Relaxed structures from a DFT study of the midpoint of the slip by 1/3[1-100] on (0001) in a random hcp Ti0.917Al0.083 alloy

They can include metastable forms and reference structures, such as a clean host or a free molecule. Learned potentials proposed many of the starting structures, and made any amorphous part.

The alloy (Al6Ti66), relaxed in r2SCAN with the slip held at 50% of its length:
72
Lattice="8.7496 -5.0516 0 0 10.1031 0 0.7291 0.421 14.0146" pbc="T T T"
Ti 2.948 3.35 1.128
Ti 1.522 5.898 1.128
Ti 5.824 -1.721 1.162
Ti 1.394 0.833 1.182
Ti 4.342 0.876 1.189
Ti 7.282 0.876 1.177
Ti 8.707 3.336 1.189
Ti 0.091 3.417 1.168
Al 5.813 3.378 1.181
Ti 4.406 5.948 1.17
Ti 7.257 5.945 1.168
Ti 2.82 8.457 1.167
Ti 8.733 -3.348 3.549
Ti 4.396 -0.894 3.493
Ti 7.32 -0.876 3.501
Ti 2.844 1.662 3.517
Ti 5.83 1.692 3.488
Ti 8.791 1.666 3.525
Ti 4.386 4.189 3.507
Ti 7.218 4.177 3.486
Ti 1.517 4.266 3.483
Al 5.838 6.72 3.488
Ti 2.943 6.789 3.526
Ti 1.413 9.3 3.524
Ti 5.932 -1.72 5.788
Ti 8.826 -1.652 5.842
Al 1.443 0.835 5.84
Ti 4.363 0.792 5.796
Ti 7.308 0.826 5.83
Ti 2.902 3.33 5.796
Ti 5.797 3.318 5.811
Ti 8.694 3.408 5.802
Ti 1.515 5.926 5.833
Ti 4.389 5.929 5.846
Ti 7.278 5.868 5.797
Ti 2.907 8.444 5.84
Ti 4.464 -0.836 8.134
Ti 2.927 1.616 8.134
Ti 5.826 1.667 8.149
Ti 4.327 4.215 8.14
Al 2.94 6.743 8.147
Ti 1.448 9.246 8.128
Ti 8.744 -3.389 8.183
Ti 7.341 -0.85 8.21
Ti 8.788 1.734 8.155
Ti 1.451 4.205 8.175
Ti 7.274 4.193 8.154
Ti 5.813 6.754 8.154
Ti 1.475 0.828 10.42
Ti 2.926 3.304 10.423
Ti 5.845 3.37 10.429
Ti 1.466 5.898 10.415
Al 4.292 5.859 10.449
Ti 2.954 8.456 10.404
Ti 5.796 -1.693 10.475
Ti 8.76 -1.709 10.524
Ti 4.436 0.84 10.499
Ti 7.351 0.894 10.475
Ti 8.755 3.423 10.505
Ti 7.187 5.844 10.453
Ti 2.235 4.65 12.817
Ti 3.73 7.228 12.838
Ti 2.103 9.636 12.833
Al 6.612 -2.913 12.893
Ti 5.038 -0.401 12.941
Ti 8.016 -0.43 12.928
Ti 0.687 2.138 12.908
Ti 3.563 2.065 12.862
Ti 6.501 2.134 12.878
Ti 5.177 4.637 12.89
Ti 7.996 4.559 12.935
Ti 0.751 7.111 12.872
